Relaxed point defects in Bi2KNaTi4O12 (R3)

Each is one defect in a periodic cell, named by the atoms that it adds and removes. Nearby atoms may have rearranged, and its site needn't be the most stable one. Unless it was free, the lattice is the bulk crystal's, which may come from another functional.

K in place of one Bi atom (Bi5K4Na3O36Ti12, charge -2), loosely relaxed in r2SCAN:
60
Lattice="-8.2614 -4.7697 0 -8.2614 4.7697 0 -2.7538 -1.5899 -9.1743" pbc="T T T"
Ti -10.936 -6.314 -9.027
Ti -8.266 -1.685 -9.016
Ti -13.852 -1.544 -9.022
O -13.633 -3.246 -8.122
O -4.254 -0.877 -8.128
O -9.738 -0.84 -8.11
O -12.376 -0.683 -8.111
O -6.89 -0.645 -8.123
O -10.925 1.527 -8.109
O -9.71 -5.5 -7.959
K -11 -3.186 -7.891
O -8.17 -3.144 -7.947
O -15.161 -0.896 -7.948
K -13.779 1.577 -7.893
K -8.266 1.603 -7.894
Ti -8.273 -4.777 -6.719
Ti -11.014 -0.003 -6.638
Ti -5.508 0.001 -6.644
O -12.235 -4.271 -5.707
O -9.464 -3.726 -5.653
O -16.826 -1.575 -5.662
O -11.312 -1.583 -5.698
O -5.834 -1.578 -5.704
O -15.008 0.521 -5.664
O -9.486 0.52 -5.707
O -12.227 1.051 -5.693
O -6.697 1.08 -5.703
Bi -8.281 -1.644 -5.214
Bi -2.728 -1.569 -5.208
Bi -13.814 -1.545 -5.215
Ti -11.023 -3.178 -4.428
Ti -5.514 -3.179 -4.449
Ti -8.268 1.588 -4.445
O -7.962 -0.054 -3.551
O -12.595 -2.614 -3.545
O -7.084 -2.607 -3.525
O -9.75 -2.09 -3.525
O -4.233 -2.096 -3.537
O -2.461 -0.056 -3.525
O -13.473 -0.036 -3.512
O -9.84 2.141 -3.536
O -6.977 2.675 -3.538
Na -8.272 -4.768 -3.096
Na -11.011 -0.014 -3.067
Na -5.495 0.011 -3.08
Ti -13.791 -1.612 -2.06
Ti -8.26 -1.556 -2.059
Ti -10.998 3.162 -2.055
O -6.803 -0.873 -1.165
O -15.104 -0.689 -1.155
O -9.526 -0.597 -1.164
O -5.715 1.584 -1.167
O -9.518 3.775 -1.177
O -8.484 -3.177 -1.145
K -5.512 -3.18 -1.066
O -12.267 -1 -1.148
O -4.011 -0.605 -1.132
O -11.14 1.566 -1.149
Bi -11.021 -3.174 -0.588
Bi -8.264 1.596 -0.589

Na in place of one O atom (Bi6K3Na4O35Ti12, charge +1), loosely relaxed in r2SCAN:
60
Lattice="-8.2614 -4.7697 0 -8.2614 4.7697 0 -2.7538 -1.5899 -9.1743" pbc="T T T"
Ti -13.802 -1.597 -8.998
Ti -8.335 -1.634 -9.03
Ti -2.833 -1.569 -9.038
O -9.777 -0.855 -8.157
O -9.689 -5.468 -8.086
O -8.204 -3.253 -8.071
O -13.696 -3.237 -8.054
O -15.292 -0.893 -8.074
O -4.274 -0.857 -8.12
O -6.941 -0.677 -8.062
O -12.432 -0.642 -8.147
O -10.96 1.523 -8.125
K -11.049 -3.185 -7.92
K -5.561 -3.171 -7.85
K -8.323 1.591 -7.838
Ti -11.048 0.156 -6.661
Ti -8.301 -4.771 -6.606
Ti -5.553 0.013 -6.593
O -11.355 -1.548 -5.813
O -12.299 -4.174 -5.678
O -9.537 0.536 -5.672
O -12.325 0.992 -5.692
O -6.762 1.025 -5.675
O -9.547 -3.787 -5.639
O -16.792 -1.564 -5.582
O -5.859 -1.576 -5.649
O -15.058 0.508 -5.65
Bi -13.935 -1.57 -5.23
Bi -8.188 -1.593 -5.198
Bi -2.679 -1.204 -4.998
Ti -11.133 -2.902 -4.643
Ti -13.682 1.628 -4.442
Ti -8.374 1.569 -4.389
O -12.576 -2.581 -3.531
O -7.107 -2.625 -3.537
O -9.798 -2.127 -3.527
O -13.511 -0.054 -3.514
O -7.977 -0.114 -3.524
O -6.95 2.582 -3.496
O -4.256 -2.103 -3.434
O -9.807 2.059 -3.372
Na -15.745 -0.05 -3.256
Na -11.036 -0.041 -3.054
Na -5.563 0.034 -3.105
Na -9.554 -4.196 -2.784
Ti -13.729 -1.654 -2.064
Ti -8.254 -1.557 -2.083
Ti -11.119 3.033 -2.024
O -8.438 -3.205 -1.166
O -6.73 -1.025 -1.169
O -5.675 1.538 -1.15
O -9.547 3.758 -1.207
O -12.223 -1.073 -1.136
O -14.985 -0.613 -1.137
O -9.485 -0.558 -1.139
O -3.991 -0.58 -1.135
O -11.353 1.484 -1.126
Bi -13.869 1.519 -0.581
Bi -8.317 1.593 -0.64
Bi -11.197 -3.162 -0.524

Na in place of one O atom (Bi6K3Na4O35Ti12, charge +3), loosely relaxed in r2SCAN:
60
Lattice="-8.2614 -4.7697 0 -8.2614 4.7697 0 -2.7538 -1.5899 -9.1743" pbc="T T T"
Ti -2.856 -1.579 -9.061
Ti -8.251 -1.509 -9.08
Ti -13.808 -1.476 -8.946
O -8.147 -3.283 -8.225
O -9.644 -5.498 -8.128
O -13.676 -3.183 -8.099
O -9.722 -0.854 -8.118
O -4.237 -0.84 -8.068
O -6.877 -0.672 -8.106
O -12.357 -0.647 -8.119
O -10.892 1.566 -8.127
K -11.016 -3.151 -7.891
K -5.504 -3.153 -7.904
K -8.239 1.604 -7.886
O -15.092 -0.789 -7.733
Ti -16.695 -0.111 -6.981
Ti -5.488 -0.096 -6.634
Ti -10.995 0.001 -6.642
O -12.334 -4.049 -5.708
O -9.247 -3.758 -5.681
O -5.789 -1.669 -5.683
O -11.186 -1.583 -5.657
O -16.775 -1.547 -5.666
O -9.599 0.734 -5.712
O -6.767 0.926 -5.713
O -12.305 0.999 -5.719
Bi -13.482 -1.948 -5.311
Bi -8.208 -1.688 -5.24
Bi -10.701 3.002 -5.244
Ti -10.93 -3.24 -4.421
Ti -8.16 1.484 -4.414
Ti -13.55 1.627 -4.395
Na -15.739 -0.312 -4.185
O -7.102 -2.9 -3.778
O -13.54 -0.142 -3.661
O -2.467 -0.148 -3.599
O -12.453 -2.626 -3.485
O -7.991 -0.167 -3.547
O -9.798 2.118 -3.466
O -6.864 2.439 -3.514
O -9.666 -2.235 -3.445
O -4.286 -2.191 -3.292
Na -11.009 -0.048 -3.093
Na -5.471 0.1 -3.084
Na -8.795 -4.311 -2.692
Ti -2.773 -1.57 -2.057
Ti -13.795 -1.509 -2.105
Ti -8.36 -1.482 -2.05
O -6.672 -1.019 -1.289
O -15.119 -0.544 -1.298
O -9.535 -0.473 -1.158
O -3.995 -0.519 -1.188
O -12.297 -0.934 -1.123
O -5.732 1.628 -1.121
O -9.527 3.796 -1.129
O -8.486 -3.049 -1.019
O -11.402 1.654 -1.027
Bi -5.539 -2.928 -0.932
Bi -11.112 -3.006 -0.6
Bi -8.204 1.671 -0.624

Na in place of one O atom (Bi6K3Na4O35Ti12, charge +2, atomic moments summing to 0.7 μB), loosely relaxed in r2SCAN:
60
Lattice="-8.2614 -4.7697 0 -8.2614 4.7697 0 -2.7538 -1.5899 -9.1743" pbc="T T T"
Ti -2.841 -1.582 -9.069
Ti -8.325 -1.652 -9.008
Ti -13.793 -1.617 -8.978
O -9.714 -5.466 -8.079
O -15.292 -0.88 -8.077
O -9.786 -0.855 -8.139
O -4.261 -0.871 -8.105
O -6.94 -0.685 -8.061
O -12.438 -0.644 -8.126
O -10.952 1.522 -8.14
O -13.693 -3.25 -8.036
O -8.233 -3.244 -8.006
K -11.052 -3.191 -7.904
K -8.306 1.585 -7.859
K -5.569 -3.18 -7.845
Ti -11.025 0.169 -6.681
Ti -8.299 -4.76 -6.585
Ti -5.555 0.019 -6.585
O -11.391 -1.516 -5.789
O -16.801 -1.605 -5.655
O -5.853 -1.574 -5.66
O -9.531 0.539 -5.682
O -12.229 1.143 -5.685
O -12.285 -4.22 -5.646
O -15.061 0.508 -5.626
O -6.762 1.023 -5.644
O -9.586 -3.875 -5.53
Bi -13.941 -1.562 -5.227
Bi -8.186 -1.549 -5.174
Bi -2.71 -1.386 -5.203
Ti -11.141 -2.884 -4.665
Ti -5.416 -3.114 -4.42
Ti -8.346 1.608 -4.393
O -12.594 -2.597 -3.539
O -7.07 -2.567 -3.522
O -9.806 -2.138 -3.531
O -4.228 -2.011 -3.481
O -8.033 -0.074 -3.503
O -13.463 -0.02 -3.535
O -9.852 2.191 -3.462
O -6.974 2.633 -3.499
Na -15.681 0.019 -3.2
Na -11.011 -0.062 -3.057
Na -5.571 0.012 -3.097
Na -9.543 -4.262 -2.899
Ti -13.711 -1.672 -2.05
Ti -8.265 -1.567 -2.066
Ti -11.131 2.996 -2.011
O -8.469 -3.231 -1.202
O -9.572 3.769 -1.23
O -12.211 -1.098 -1.129
O -6.764 -1.025 -1.132
O -14.954 -0.59 -1.132
O -9.495 -0.572 -1.112
O -4.022 -0.617 -1.12
O -11.335 1.461 -1.142
O -5.705 1.534 -1.147
Bi -13.883 1.499 -0.556
Bi -8.297 1.55 -0.632
Bi -11.174 -3.189 -0.522

Na in place of one Ti atom (Bi6K3Na4O36Ti11, charge -2, atomic moments summing to 0.9 μB), loosely relaxed in r2SCAN:
60
Lattice="-8.2614 -4.7697 0 -8.2614 4.7697 0 -2.7538 -1.5899 -9.1743" pbc="T T T"
Ti -8.253 -1.553 -9.059
Ti -2.79 -1.596 -9.079
Ti -13.751 -1.615 -9.049
O -9.733 -5.444 -8.231
O -8.12 -3.162 -8.234
O -15.22 -0.937 -8.232
O -13.592 -3.245 -8.094
O -9.765 -0.867 -8.11
O -4.272 -0.914 -8.105
O -12.402 -0.641 -8.1
O -6.908 -0.62 -8.095
O -10.897 1.531 -8.102
K -10.972 -3.195 -7.845
K -13.813 1.563 -7.832
K -8.271 1.626 -7.847
Na -8.263 -4.766 -6.664
Ti -11.028 0 -6.64
Ti -5.508 0 -6.611
O -12.247 -4.275 -5.671
O -11.49 -1.518 -5.666
O -9.462 0.332 -5.671
O -6.686 1.071 -5.665
O -9.591 -3.432 -5.586
O -5.847 -1.562 -5.648
O -14.723 0.501 -5.566
O -12.099 1.154 -5.646
O -8.728 2.945 -5.604
Bi -13.803 -1.57 -5.189
Bi -8.275 -1.612 -5.171
Bi -10.984 3.19 -5.2
Ti -10.98 -3.164 -4.387
Ti -13.783 1.536 -4.385
Ti -8.294 1.638 -4.403
O -7.121 -2.674 -3.488
O -12.678 -2.641 -3.509
O -9.807 -1.991 -3.457
O -4.201 -2.02 -3.489
O -7.919 -0.116 -3.511
O -2.376 -0.037 -3.508
O -9.886 2.068 -3.467
O -7.023 2.722 -3.496
O -13.361 -0.056 -3.433
Na -16.516 -0.007 -3.062
Na -11.007 0.012 -3.084
Na -5.511 0.004 -3.127
Ti -13.739 -1.596 -2.089
Ti -8.255 -1.555 -2.088
Ti -11.052 3.151 -2.095
O -8.619 -3.186 -1.182
O -12.187 -1.119 -1.162
O -6.753 -1.013 -1.186
O -15.001 -0.579 -1.176
O -3.958 -0.483 -1.171
O -11.281 1.59 -1.158
O -5.822 1.584 -1.17
O -9.474 3.696 -1.193
O -9.467 -0.5 -1.149
Bi -11.001 -3.187 -0.632
Bi -5.527 -3.186 -0.555
Bi -8.269 1.614 -0.632

Ti in place of one O atom (Bi6K3Na3O35Ti13, charge +2), loosely relaxed in r2SCAN:
60
Lattice="-8.2614 -4.7697 0 -8.2614 4.7697 0 -2.7538 -1.5899 -9.1743" pbc="T T T"
Ti -13.728 -1.557 -9.114
Ti -8.231 -1.571 -9.074
Ti -10.966 -6.294 -8.992
O -13.674 -3.221 -8.17
O -9.721 -0.821 -8.152
O -12.371 -0.663 -8.168
O -4.271 -0.84 -8.119
O -10.91 1.538 -8.068
O -15.172 -0.877 -8.036
O -6.891 -0.659 -8.044
O -8.175 -3.164 -7.938
K -10.998 -3.135 -7.927
K -13.719 1.608 -7.909
K -8.224 1.594 -7.886
O -9.828 -5.543 -7.697
Ti -16.482 -0.009 -7.024
Ti -10.882 0.028 -6.643
Ti -5.468 -0.022 -6.601
O -12.102 -4.235 -5.769
Bi -13.71 -1.587 -5.813
O -10.857 -1.666 -5.695
O -9.456 0.63 -5.704
O -16.589 -1.649 -5.58
O -5.69 -1.604 -5.649
O -12.292 0.803 -5.634
O -6.573 1.095 -5.601
O -9.186 -4.13 -5.351
Bi -2.363 -1.272 -5.403
Bi -8.457 -1.786 -5.211
Ti -13.574 1.675 -4.52
Ti -11.207 -3.107 -4.406
Ti -15.603 -0.385 -4.37
Ti -8.254 1.534 -4.354
O -7.175 -3.101 -3.885
O -12.679 -2.511 -3.601
O -7.94 -0.211 -3.578
O -2.734 -0.09 -3.468
O -13.75 -0.048 -3.501
O -9.886 2.149 -3.5
O -9.731 -2.21 -3.391
Na -11.022 -0.01 -3.2
O -7.26 2.765 -3.239
O -4.499 -2.247 -3.139
Na -5.458 0.053 -3.13
Na -8.999 -4.252 -2.719
Ti -13.785 -1.525 -2.098
Ti -8.316 -1.496 -2.064
Ti -10.962 3.186 -2.13
O -12.238 -0.951 -1.254
Bi -5.398 -3.076 -1.184
O -6.64 -1.065 -1.246
O -9.474 -0.466 -1.189
O -5.697 1.605 -1.165
O -3.996 -0.626 -1.05
O -11.335 1.589 -1.141
O -9.511 3.775 -1.145
O -8.416 -3.076 -1.023
O -14.969 -0.49 -1.008
Bi -11.092 -3.189 -0.564
Bi -8.199 1.72 -0.637

Ti in place of one O atom (Bi6K3Na3O35Ti13, charge +4), loosely relaxed in r2SCAN:
60
Lattice="-8.2614 -4.7697 0 -8.2614 4.7697 0 -2.7538 -1.5899 -9.1743" pbc="T T T"
Ti -8.246 -1.555 -9.124
Ti -13.748 -1.539 -9.143
Ti -2.754 -1.575 -9.006
O -8.199 -3.352 -8.26
O -9.747 -0.869 -8.151
O -13.691 -3.231 -8.112
O -4.278 -0.852 -8.091
O -6.932 -0.714 -8.074
O -10.942 1.501 -8.086
O -12.455 -0.751 -7.952
K -11.01 -3.164 -7.905
K -5.495 -3.166 -7.9
K -8.231 1.57 -7.89
O -15.09 -0.958 -7.808
O -9.831 -5.582 -7.704
Ti -16.566 -0.066 -7.104
Ti -10.888 -0.03 -6.669
Ti -5.443 -0.005 -6.572
Bi -13.674 -1.559 -6.03
O -12.137 -4.226 -5.724
O -10.922 -1.656 -5.663
O -9.516 0.728 -5.708
O -5.739 -1.615 -5.628
O -12.295 0.841 -5.631
O -6.625 1.096 -5.61
O -8.709 -3.959 -5.483
O -16.655 -1.549 -5.536
Bi -10.67 3.218 -5.309
Bi -8.354 -1.734 -5.206
Ti -13.519 1.691 -4.498
Ti -11.239 -3.12 -4.362
Ti -8.218 1.506 -4.381
Ti -15.61 -0.291 -4.324
O -7.116 -3.068 -3.809
O -2.568 -0.123 -3.58
O -12.622 -2.561 -3.463
O -13.764 -0.083 -3.543
O -7.963 -0.138 -3.537
O -9.888 2.126 -3.474
O -9.676 -2.222 -3.416
O -7.218 2.805 -3.344
O -4.407 -2.239 -3.164
Na -11.022 -0.029 -3.235
Na -5.474 0.079 -3.162
Na -8.977 -4.242 -2.651
Ti -13.789 -1.499 -2.115
Ti -10.97 3.197 -2.095
Ti -8.365 -1.498 -2.05
O -6.64 -1.04 -1.366
Bi -5.5 -2.956 -1.219
O -12.294 -0.913 -1.187
O -3.997 -0.526 -1.161
O -5.822 1.611 -1.165
O -9.491 -0.448 -1.132
O -9.535 3.817 -1.116
O -8.365 -3.054 -0.99
O -15.06 -0.561 -1.032
O -11.367 1.646 -1.023
Bi -8.122 1.752 -0.683
Bi -11.082 -3.181 -0.52

Ti in place of one O atom (Bi6K3Na3O35Ti13, charge +3, atomic moments summing to 0.9 μB), loosely relaxed in r2SCAN:
60
Lattice="-8.2614 -4.7697 0 -8.2614 4.7697 0 -2.7538 -1.5899 -9.1743" pbc="T T T"
Ti -13.789 -1.559 -9.163
Ti -8.264 -1.643 -9.116
Ti -2.784 -1.588 -8.989
O -9.725 -0.845 -8.158
O -13.688 -3.252 -8.096
O -8.222 -3.259 -8.096
O -4.272 -0.851 -8.114
O -12.378 -0.714 -8.116
O -6.925 -0.696 -8.088
O -10.931 1.512 -8.068
K -11.027 -3.168 -7.958
K -5.512 -3.172 -7.935
K -8.245 1.58 -7.892
O -15.044 -0.937 -7.752
O -9.823 -5.556 -7.687
Ti -16.548 -0.035 -7.089
Ti -10.853 -0.044 -6.678
Ti -5.456 0.027 -6.614
Bi -13.712 -1.553 -5.924
O -12.142 -4.236 -5.756
O -10.805 -1.708 -5.726
O -5.794 -1.623 -5.686
O -9.494 0.706 -5.714
O -12.299 0.769 -5.668
O -6.615 1.14 -5.613
O -16.702 -1.504 -5.487
O -8.492 -3.893 -5.43
Bi -10.709 3.223 -5.289
Bi -8.366 -1.657 -5.222
Ti -13.531 1.683 -4.602
Ti -11.224 -3.115 -4.398
Ti -15.517 -0.221 -4.291
Ti -8.224 1.573 -4.343
O -2.577 -0.096 -3.616
O -7.071 -2.896 -3.505
O -12.636 -2.501 -3.546
O -7.975 -0.092 -3.52
O -9.872 2.124 -3.477
O -9.7 -2.228 -3.435
O -13.71 0.029 -3.356
O -4.355 -2.224 -3.254
O -7.152 2.81 -3.329
Na -11.075 -0.015 -3.166
Na -5.475 0.047 -3.158
Na -9.031 -4.267 -2.645
Ti -13.812 -1.596 -2.087
Ti -8.347 -1.498 -2.102
Ti -11.053 3.135 -2.072
Bi -5.812 -3.173 -1.527
O -6.687 -0.989 -1.313
O -9.535 -0.542 -1.16
O -5.728 1.588 -1.172
O -12.266 -0.997 -1.144
O -3.988 -0.538 -1.145
O -11.297 1.579 -1.072
O -9.536 3.769 -1.108
O -8.264 -3.095 -1.014
O -15.023 -0.553 -1.018
Bi -11.162 -3.164 -0.553
Bi -8.273 1.679 -0.624

Ti in place of one O atom (Bi6K3Na3O35Ti13, charge +5, atomic moments summing to 0.8 μB), loosely relaxed in r2SCAN:
60
Lattice="-8.2614 -4.7697 0 -8.2614 4.7697 0 -2.7538 -1.5899 -9.1743" pbc="T T T"
Ti -8.337 -1.661 -9.066
Ti -2.766 -1.543 -8.923
O -9.798 -0.86 -8.108
O -6.954 -0.689 -8.053
O -10.959 1.511 -8.097
O -13.707 -3.174 -8.004
O -8.303 -3.197 -7.985
O -12.476 -0.757 -7.994
O -4.295 -0.832 -8.039
K -11.013 -3.194 -7.938
K -5.533 -3.171 -7.92
O -15.147 -0.945 -7.931
K -8.283 1.587 -7.924
O -9.775 -5.553 -7.741
Ti -16.42 -0.055 -7.093
Ti -10.873 -0.016 -6.688
Ti -5.545 0.009 -6.616
Bi -13.481 -1.786 -6.203
O -12.359 -3.956 -5.722
O -6.941 -3.979 -5.737
O -9.504 0.724 -5.72
O -12.236 1.013 -5.677
O -6.788 1.11 -5.688
O -11.182 -1.578 -5.636
O -5.866 -1.492 -5.518
O -16.763 -1.211 -5.436
Bi -10.719 3.145 -5.267
Bi -8.143 -1.735 -5.191
Ti -13.54 1.663 -4.591
Ti -8.211 1.474 -4.391
Ti -11.282 -3.09 -4.287
Ti -15.442 -0.353 -4.212
O -2.604 -0.09 -3.655
O -7.953 -0.189 -3.588
O -9.694 -2.283 -3.492
O -13.658 -0.025 -3.478
O -9.858 2.139 -3.52
O -7.125 -2.954 -3.435
O -7.112 2.666 -3.362
O -12.615 -2.605 -3.288
O -4.358 -2.218 -3.307
Na -11.104 -0.003 -3.3
Na -5.485 0.013 -3.149
Na -9.029 -4.299 -2.626
Ti -13.833 -1.656 -2.061
Ti -2.806 -1.576 -2.077
Ti -8.388 -1.538 -2.079
Bi -5.873 -3.187 -1.497
O -6.722 -1.011 -1.286
O -9.566 -0.537 -1.178
O -12.316 -1.005 -1.112
O -15.102 -0.514 -1.127
O -4.032 -0.49 -1.138
O -11.282 1.601 -1.121
O -5.878 1.609 -1.081
O -9.602 3.804 -1.098
O -8.317 -3.083 -0.981
Bi -8.293 1.715 -0.636
Bi -11.17 -3.238 -0.519
Ti -11.091 0.045 -0.121

Ti in place of one K atom (Bi6K2Na3O36Ti13, charge +3), loosely relaxed in r2SCAN:
60
Lattice="-8.2614 -4.7697 0 -8.2614 4.7697 0 -2.7538 -1.5899 -9.1743" pbc="T T T"
Ti -13.851 -1.629 -9.055
Ti -8.25 -1.516 -9.055
Ti -10.995 3.146 -9.052
O -9.648 -5.339 -8.064
O -13.607 -3.26 -8.055
O -7.517 -3.198 -8.108
O -4.484 -1.333 -8.115
O -15.313 -0.976 -8.139
O -9.822 -0.908 -8.083
O -6.963 -0.572 -8.138
O -12.741 -0.163 -8.118
O -10.777 1.564 -8.135
K -11.028 -3.178 -7.838
K -8.263 1.583 -7.803
Ti -5.573 -3.217 -7.308
Ti -16.549 -0.053 -6.676
Ti -10.972 0.018 -6.667
Ti -5.547 0.027 -6.678
O -5.928 -1.81 -5.976
O -14.768 0.524 -5.97
O -12.359 1.237 -5.965
O -12.26 -4.359 -5.737
O -9.36 -3.636 -5.721
O -11.403 -1.523 -5.718
O -16.685 -1.508 -5.617
O -9.62 0.615 -5.621
O -6.753 0.862 -5.594
Bi -13.743 -1.664 -5.195
Bi -8.314 -1.564 -5.16
Bi -2.717 -1.553 -5.243
Ti -11 -3.175 -4.397
Ti -5.505 -3.171 -4.386
Ti -8.262 1.582 -4.303
O -7.083 -2.61 -3.56
O -4.228 -2.067 -3.627
O -13.457 -0.062 -3.61
O -2.426 -0.037 -3.565
O -12.577 -2.638 -3.526
O -9.756 -2.098 -3.475
O -9.82 2.199 -3.488
O -6.952 2.63 -3.453
O -8.031 -0.041 -3.375
Na -16.541 -0.018 -3.093
Na -10.991 -0.009 -3.094
Na -5.51 0.036 -3.096
Ti -13.782 -1.606 -2.06
Ti -2.747 -1.586 -2.093
Ti -8.269 -1.564 -1.976
O -12.218 -1.037 -1.172
O -14.982 -0.498 -1.157
O -3.98 -0.464 -1.242
O -11.367 1.581 -1.235
O -9.456 3.71 -1.2
O -8.617 -3.17 -1.052
O -5.806 1.584 -1.128
O -6.706 -1.135 -1.032
O -9.44 -0.493 -0.99
Bi -11.022 -3.299 -0.666
Bi -13.695 1.611 -0.66
Bi -8.379 1.66 -0.639

Ti in place of one K atom (Bi6K2Na3O36Ti13, charge +2, atomic moments summing to 0.9 μB), loosely relaxed in r2SCAN:
60
Lattice="-8.2614 -4.7697 0 -8.2614 4.7697 0 -2.7538 -1.5899 -9.1743" pbc="T T T"
Ti -13.828 -1.63 -9.044
Ti -8.263 -1.535 -9.049
Ti -10.989 3.174 -9.05
O -9.645 -5.353 -8.071
O -13.616 -3.247 -8.058
O -7.715 -3.198 -8.12
O -4.396 -1.16 -8.143
O -15.286 -0.939 -8.125
O -9.808 -0.903 -8.082
O -6.94 -0.594 -8.143
O -12.634 -0.306 -8.118
O -10.812 1.569 -8.131
K -11.028 -3.181 -7.855
K -8.263 1.591 -7.828
Ti -13.801 1.517 -7.278
Ti -16.553 -0.043 -6.658
Ti -10.971 -0.006 -6.66
Ti -5.537 0.02 -6.666
O -5.903 -1.767 -5.942
O -14.847 0.502 -5.898
O -12.331 1.178 -5.92
O -12.257 -4.339 -5.718
O -9.396 -3.654 -5.707
O -11.377 -1.546 -5.707
O -16.752 -1.533 -5.632
O -9.586 0.587 -5.639
O -6.746 0.907 -5.62
Bi -13.755 -1.65 -5.195
Bi -8.308 -1.573 -5.173
Bi -2.726 -1.561 -5.224
Ti -11.006 -3.171 -4.399
Ti -5.514 -3.181 -4.396
Ti -8.27 1.582 -4.33
O -7.09 -2.616 -3.563
O -4.245 -2.073 -3.606
O -13.454 -0.063 -3.593
O -2.423 -0.044 -3.556
O -12.582 -2.639 -3.527
O -9.756 -2.091 -3.486
O -9.833 2.174 -3.489
O -6.963 2.644 -3.481
O -8.012 -0.046 -3.42
Na -16.523 -0.008 -3.09
Na -11.005 -0.013 -3.078
Na -5.512 0.038 -3.088
Ti -13.782 -1.596 -2.053
Ti -2.743 -1.583 -2.09
Ti -8.27 -1.568 -2.01
O -12.226 -1.021 -1.169
O -14.994 -0.519 -1.162
O -3.973 -0.474 -1.225
O -11.352 1.595 -1.208
O -9.46 3.714 -1.194
O -8.585 -3.172 -1.102
O -6.707 -1.104 -1.082
O -5.795 1.589 -1.135
O -9.452 -0.506 -1.036
Bi -11.015 -3.271 -0.661
Bi -5.434 -3.124 -0.637
Bi -8.368 1.648 -0.632

Ti in place of one Na atom (Bi6K3Na2O36Ti13, charge +3), loosely relaxed in r2SCAN:
60
Lattice="-8.2614 -4.7697 0 -8.2614 4.7697 0 -2.7538 -1.5899 -9.1743" pbc="T T T"
Ti -13.745 -1.594 -8.953
Ti -2.729 -1.561 -9.008
Ti -8.273 -1.541 -8.994
O -9.61 -5.395 -8.193
O -4.206 -0.845 -8.158
O -10.931 1.548 -8.162
O -8.127 -3.19 -8.071
O -9.72 -0.856 -8.074
O -15.203 -0.84 -8.072
O -6.884 -0.641 -8.067
O -13.689 -3.219 -8.005
O -12.355 -0.684 -8.039
K -11.02 -3.179 -7.86
K -8.277 1.619 -7.871
K -5.499 -3.157 -7.802
Ti -8.293 -4.762 -6.615
Ti -11.044 -0.053 -6.591
Ti -5.551 0.1 -6.546
O -12.288 -4.232 -5.666
O -9.536 -3.704 -5.679
O -16.929 -1.581 -5.724
O -11.309 -1.579 -5.671
O -15.072 0.509 -5.674
O -9.461 0.492 -5.67
O -5.88 -1.543 -5.561
O -12.276 0.993 -5.589
O -6.713 1.158 -5.564
Bi -8.333 -1.633 -5.233
Bi -13.911 -1.508 -5.215
Bi -2.696 -1.506 -5.219
Ti -5.425 -3.067 -4.454
Ti -10.998 -3.152 -4.414
Ti -8.368 1.534 -4.427
O -9.921 2.112 -3.567
O -7.208 -2.876 -3.495
O -12.666 -2.541 -3.529
O -9.774 -2.061 -3.516
O -15.485 -1.788 -3.483
O -7.958 -0.078 -3.481
O -2.48 -0.045 -3.536
O -4.255 -2.124 -3.411
O -13.788 0.002 -3.398
Na -5.443 -0.004 -3.09
Na -10.953 0.017 -3.048
Ti -15.829 0.072 -2.727
Ti -13.574 -1.665 -2.091
Ti -8.241 -1.56 -2.084
Ti -10.909 3.199 -2.094
O -9.185 3.78 -1.457
O -8.417 -3.38 -1.388
O -6.689 -1.074 -1.173
O -12.202 -0.973 -1.154
O -14.92 -0.456 -1.214
O -5.752 1.592 -1.152
O -9.477 -0.723 -1.058
O -3.844 -0.55 -1.087
O -11.022 1.638 -1.081
Bi -11.026 -3.193 -0.568
Bi -5.373 -3.041 -0.584
Bi -8.308 1.589 -0.604

Ti in place of one Na atom (Bi6K3Na2O36Ti13, charge +2, atomic moments summing to 0.9 μB), loosely relaxed in r2SCAN:
60
Lattice="-8.2614 -4.7697 0 -8.2614 4.7697 0 -2.7538 -1.5899 -9.1743" pbc="T T T"
Ti -13.745 -1.59 -8.97
Ti -8.258 -1.565 -9.011
Ti -11 3.18 -9.007
O -9.624 -5.413 -8.159
O -4.213 -0.852 -8.15
O -8.129 -3.219 -8.092
O -15.22 -0.86 -8.08
O -9.723 -0.863 -8.089
O -12.367 -0.674 -8.056
O -6.881 -0.642 -8.075
O -10.936 1.538 -8.112
O -13.673 -3.221 -8.035
K -11.016 -3.178 -7.865
K -8.275 1.6 -7.858
K -5.501 -3.163 -7.816
Ti -8.285 -4.753 -6.613
Ti -11.033 -0.033 -6.581
Ti -5.535 0.074 -6.557
O -12.268 -4.233 -5.679
O -9.509 -3.697 -5.673
O -16.914 -1.576 -5.703
O -11.303 -1.586 -5.68
O -15.054 0.502 -5.676
O -9.485 0.515 -5.67
O -5.856 -1.548 -5.597
O -12.28 0.991 -5.59
O -6.704 1.148 -5.595
Bi -8.322 -1.622 -5.218
Bi -13.873 -1.519 -5.189
Bi -2.701 -1.517 -5.21
Ti -11.015 -3.137 -4.41
Ti -5.43 -3.082 -4.436
Ti -8.327 1.567 -4.406
O -9.898 2.127 -3.551
O -7.208 -2.762 -3.544
O -12.648 -2.55 -3.521
O -9.781 -2.053 -3.509
O -7.948 -0.056 -3.487
O -2.484 -0.038 -3.54
O -7.148 2.886 -3.489
O -4.255 -2.109 -3.417
O -13.752 0.014 -3.399
Na -10.984 0.034 -3.064
Na -5.445 0.007 -3.1
Ti -15.917 0.107 -2.765
Ti -13.623 -1.652 -2.079
Ti -8.224 -1.538 -2.092
Ti -10.933 3.197 -2.078
O -9.255 3.799 -1.39
O -8.39 -3.314 -1.332
O -6.668 -1.068 -1.183
O -12.2 -0.994 -1.161
O -14.96 -0.566 -1.16
O -5.739 1.566 -1.154
O -9.452 -0.654 -1.076
O -3.854 -0.528 -1.093
O -11.091 1.634 -1.092
Bi -11.023 -3.2 -0.578
Bi -5.439 -3.123 -0.602
Bi -8.279 1.599 -0.598
